Relaxed structures: R-3m RbSmO2(10-14) on F-43m BP(110)

3 cells of RbSmO2(10-14) on 6 of BP(110), with [20-2-1] along [1-1-1]; the film is strained by +3.5% and +1.8% in the plane and −1.3% along its normal. The learned potential PET-MAD placed the film on the substrate, for up to three pairs of terminations. DFT then relaxed up to 6 Å on each side of the interface, with the rest of the substrate held and the rest of the film rigid, and the same atoms of each slab alone.

The interface (84 B, 42 O, 84 P, 21 Rb and 21 Sm atoms), relaxed in r2SCAN+rVV10:
252
Lattice="6.4021 4.527 0 -6.4021 9.0539 0 0 0 53.76" pbc="T T F"
P 0.001 1.087 7.022
P -3.201 5.614 7.022
P 0.001 5.614 7.022
P 3.201 5.614 7.022
P -3.201 10.141 7.022
P 0.001 10.141 7.022
B 1.602 2.029 7.493
B -1.599 6.556 7.493
B 1.602 6.556 7.493
B 4.803 6.556 7.493
B -1.6 11.083 7.493
B 1.602 11.083 7.493
B 0 0.004 8.741
B -3.201 4.531 8.741
B 0 4.531 8.741
B 3.201 4.531 8.741
B -3.201 9.058 8.741
B 0 9.058 8.741
P -1.6 3.427 8.763
P 1.601 3.427 8.763
P 4.802 3.427 8.763
P -4.801 7.954 8.763
P -1.6 7.954 8.763
P 1.601 7.954 8.763
P 0.001 1.128 10.361
B -1.6 2.262 10.374
B 1.602 2.262 10.374
P -3.2 5.655 10.361
P 0.001 5.655 10.361
P 3.202 5.655 10.361
B -4.801 6.789 10.374
B -1.599 6.789 10.374
B 1.601 6.789 10.374
P -3.2 10.182 10.361
P 0.001 10.182 10.361
B -1.599 11.316 10.374
B 0 0 11.967
P -1.601 3.395 11.967
P 1.6 3.395 11.967
P 4.802 3.395 11.967
B -3.201 4.527 11.967
B 0 4.527 11.967
B 3.201 4.527 11.967
P -4.802 7.922 11.967
P -1.601 7.922 11.967
P 1.6 7.922 11.967
B -3.201 9.054 11.967
B 0 9.054 11.967
P 0 1.132 13.568
B -1.6 2.264 13.568
B 1.6 2.264 13.568
P -3.201 5.659 13.568
P 0 5.659 13.568
P 3.201 5.659 13.568
B -4.802 6.79 13.568
B -1.6 6.79 13.568
B 1.601 6.79 13.568
P -3.201 10.186 13.568
P 0 10.186 13.568
B -1.6 11.317 13.568
B 0 0 15.168
P -1.601 3.395 15.168
P 1.6 3.395 15.168
P 4.802 3.395 15.168
B -3.201 4.527 15.168
B 0 4.527 15.168
B 3.201 4.527 15.168
P -4.802 7.922 15.168
P -1.601 7.922 15.168
P 1.6 7.922 15.168
B -3.201 9.054 15.168
B 0 9.054 15.168
P 0 1.132 16.769
B -1.6 2.264 16.769
B 1.6 2.264 16.769
P -3.201 5.659 16.769
P 0 5.659 16.769
P 3.201 5.659 16.769
B -4.802 6.79 16.769
B -1.6 6.79 16.769
B 1.601 6.79 16.769
P -3.201 10.186 16.769
P 0 10.186 16.769
B -1.6 11.317 16.769
B 0 0 18.369
P -1.601 3.395 18.369
P 1.6 3.395 18.369
P 4.802 3.395 18.369
B -3.201 4.527 18.369
B 0 4.527 18.369
B 3.201 4.527 18.369
P -4.802 7.922 18.369
P -1.601 7.922 18.369
P 1.6 7.922 18.369
B -3.201 9.054 18.369
B 0 9.054 18.369
P 0 1.132 19.97
B -1.6 2.264 19.97
B 1.6 2.264 19.97
P -3.201 5.659 19.97
P 0 5.659 19.97
P 3.201 5.659 19.97
B -4.802 6.79 19.97
B -1.6 6.79 19.97
B 1.601 6.79 19.97
P -3.201 10.186 19.97
P 0 10.186 19.97
B -1.6 11.317 19.97
B 0 0 21.57
P -1.601 3.395 21.57
P 1.6 3.395 21.57
P 4.802 3.395 21.57
B -3.201 4.527 21.57
B 0 4.527 21.57
B 3.201 4.527 21.57
P -4.802 7.922 21.57
P -1.601 7.922 21.57
P 1.6 7.922 21.57
B -3.201 9.054 21.57
B 0 9.054 21.57
P 0 1.131 23.172
B 1.6 2.262 23.169
P -3.201 5.661 23.174
P 0 5.66 23.171
P 3.198 5.661 23.171
B -4.801 6.792 23.178
B -1.599 6.792 23.174
B 1.599 6.794 23.175
B 4.801 6.789 23.173
P -3.2 10.187 23.169
P 0.001 10.186 23.175
B -1.6 11.317 23.171
P -1.603 3.39 24.783
P 1.597 3.387 24.775
P 4.799 3.392 24.777
B -0.002 4.518 24.764
B 3.199 4.518 24.762
P -4.798 7.917 24.791
P -1.598 7.919 24.784
P 1.602 7.917 24.789
B -3.198 9.047 24.763
B 3.201 9.047 24.768
B 0.002 9.052 24.777
B -0.002 13.569 24.765
P -0.013 1.137 26.384
B 1.59 2.239 26.367
P -3.196 5.666 26.396
P 0.002 5.679 26.381
P 3.206 5.669 26.385
B -4.795 6.783 26.403
B -1.599 6.78 26.384
B 1.608 6.778 26.391
B 4.798 6.782 26.384
P -3.198 10.215 26.372
P -0.003 10.224 26.393
B -1.608 11.334 26.387
B -0.005 4.269 27.639
B 3.222 4.253 27.64
B -3.195 8.818 27.64
B 0.01 8.829 27.664
B 3.212 8.778 27.661
B -0.019 13.332 27.685
P -1.584 3.31 28.141
P 1.596 3.319 28.061
P -4.795 7.886 28.118
P -1.593 7.867 28.094
P 1.597 7.858 28.114
P -1.605 12.363 28.174
Rb 0.016 6.758 31.034
Rb -2.113 9.844 30.971
O 5.322 3.766 31.106
O 1.007 9.736 31.136
Rb 2.255 3.843 31.208
O 3.196 6.718 31.235
Sm -0.984 1.577 31.303
Sm -5.267 7.537 31.318
Sm -3.171 4.517 31.358
O -0.787 3.975 31.479
O -2.945 6.924 31.492
O -5.027 9.963 31.477
O -0.834 1.643 33.542
O -2.998 4.643 33.57
O -5.12 7.666 33.567
Sm -0.63 4.055 33.784
Rb 2.511 6.293 33.829
Sm -2.768 7.076 33.777
Rb 0.347 9.286 33.787
Sm -4.896 10.079 33.769
Rb -1.742 12.32 33.784
O 1.661 3.411 34.008
O -0.478 6.422 34.007
O -2.602 9.445 33.998
O -0.508 4.068 36.145
O -2.642 7.086 36.145
O -4.776 10.104 36.145
Sm 1.756 3.518 36.368
Rb 4.961 5.778 36.37
Sm -0.378 6.536 36.368
Rb 2.827 8.796 36.37
Sm -2.512 9.554 36.368
Rb 0.693 11.813 36.37
O 4.023 2.968 36.59
O 1.889 5.986 36.59
O -0.245 9.004 36.59
O 1.936 3.533 38.722
O -0.198 6.551 38.722
O -2.332 9.569 38.722
Rb 1.003 0.715 38.948
Sm 4.201 2.983 38.946
Rb -1.131 3.733 38.948
Sm 2.067 6.001 38.946
Rb -3.265 6.752 38.948
Sm -0.067 9.019 38.946
O 4.334 5.45 39.168
O 2.2 8.469 39.168
O 0.066 11.486 39.168
O 2.247 6.016 41.3
O 0.113 9.034 41.3
O -2.021 12.052 41.3
Rb 1.313 3.198 41.526
Sm 4.511 5.466 41.524
Rb -0.821 6.216 41.526
Sm 2.377 8.484 41.524
Rb -2.955 9.234 41.526
Sm 0.243 11.502 41.524
O 0.376 0.389 41.746
O -1.758 3.406 41.746
O -3.892 6.424 41.746
O 4.59 5.565 43.786
O 2.456 8.583 43.786
O 0.322 11.601 43.786
Sm 0.444 0.371 44.041
Rb 3.759 2.694 44.026
Sm -1.69 3.389 44.041
Rb 1.625 5.712 44.026
Sm -3.824 6.407 44.041
Rb -0.509 8.73 44.026
O 0.613 2.757 44.229
O -1.521 5.775 44.229
O -3.655 8.793 44.229
O 0.576 0.469 46.272
O -1.558 3.487 46.272
O -3.692 6.505 46.272
Sm 0.811 2.898 46.361
Sm -1.323 5.916 46.361
Sm -3.457 8.934 46.361
O 2.964 2.15 46.583
O 0.83 5.168 46.583
O -1.304 8.186 46.583
Rb 4.042 5.16 46.807
Rb 1.908 8.178 46.807
Rb -0.226 11.196 46.807

The strained slab of R-3m RbSmO2(10-14) alone (42 O, 21 Rb and 21 Sm atoms), relaxed in r2SCAN+rVV10:
84
Lattice="6.4021 4.527 0 -6.4021 9.0539 0 0 0 28.8" pbc="T T F"
Rb 2.077 3.695 6.461
Rb -0.057 6.714 6.462
Rb -2.192 9.73 6.461
O 3.058 6.649 6.646
O 0.924 9.667 6.646
O -1.211 12.685 6.646
Sm 5.263 5.946 6.828
Sm 3.129 8.964 6.828
Sm 0.995 11.982 6.828
O -0.889 3.855 6.918
O -3.023 6.873 6.918
O -5.157 9.891 6.918
O -0.946 1.555 9.039
O -3.08 4.573 9.039
O -5.214 7.591 9.039
Sm -0.721 3.979 9.226
Sm -2.855 6.997 9.226
Sm -4.989 10.015 9.226
Rb 2.397 6.193 9.271
Rb 0.263 9.211 9.271
Rb -1.87 12.229 9.271
O 1.565 3.331 9.449
O -0.569 6.349 9.449
O -2.703 9.367 9.448
O -0.612 3.987 11.599
O -2.746 7.005 11.599
O -4.88 10.023 11.599
Sm 1.653 3.437 11.822
Rb 4.857 5.696 11.824
Sm -0.481 6.455 11.822
Rb 2.723 8.714 11.824
Sm -2.615 9.473 11.822
Rb 0.589 11.732 11.824
O 3.92 2.886 12.044
O 1.786 5.904 12.044
O -0.348 8.922 12.044
O 1.833 3.452 14.177
O -0.301 6.47 14.177
O -2.435 9.488 14.177
Sm 4.097 2.902 14.4
Rb -1.234 3.652 14.402
Sm 1.963 5.92 14.4
Rb -3.368 6.67 14.402
Sm -0.171 8.938 14.4
Rb -5.503 9.688 14.402
O 4.23 5.369 14.622
O 2.096 8.387 14.622
O -0.038 11.405 14.622
O 2.143 5.935 16.755
O 0.009 8.953 16.755
O -2.125 11.971 16.755
Rb 1.21 3.117 16.98
Sm 4.407 5.385 16.978
Rb -0.924 6.135 16.98
Sm 2.273 8.402 16.978
Rb -3.058 9.153 16.98
Sm 0.139 11.421 16.978
O 0.272 0.307 17.2
O -1.862 3.325 17.2
O -3.996 6.343 17.2
O 4.487 5.484 19.24
O 2.353 8.502 19.24
O 0.219 11.52 19.24
Sm 0.341 0.29 19.495
Rb 3.655 2.613 19.481
Sm -1.793 3.308 19.495
Rb 1.521 5.631 19.481
Sm -3.927 6.326 19.495
Rb -0.613 8.649 19.481
O 0.509 2.675 19.683
O -1.625 5.694 19.683
O -3.759 8.711 19.683
O 0.472 0.388 21.727
O -1.662 3.406 21.727
O -3.796 6.424 21.727
Sm 0.708 2.817 21.816
Sm -1.426 5.835 21.816
Sm -3.56 8.853 21.816
O 2.861 2.069 22.038
O 0.727 5.087 22.038
O -1.407 8.105 22.038
Rb 3.939 5.079 22.261
Rb 1.805 8.096 22.261
Rb -0.329 11.114 22.261
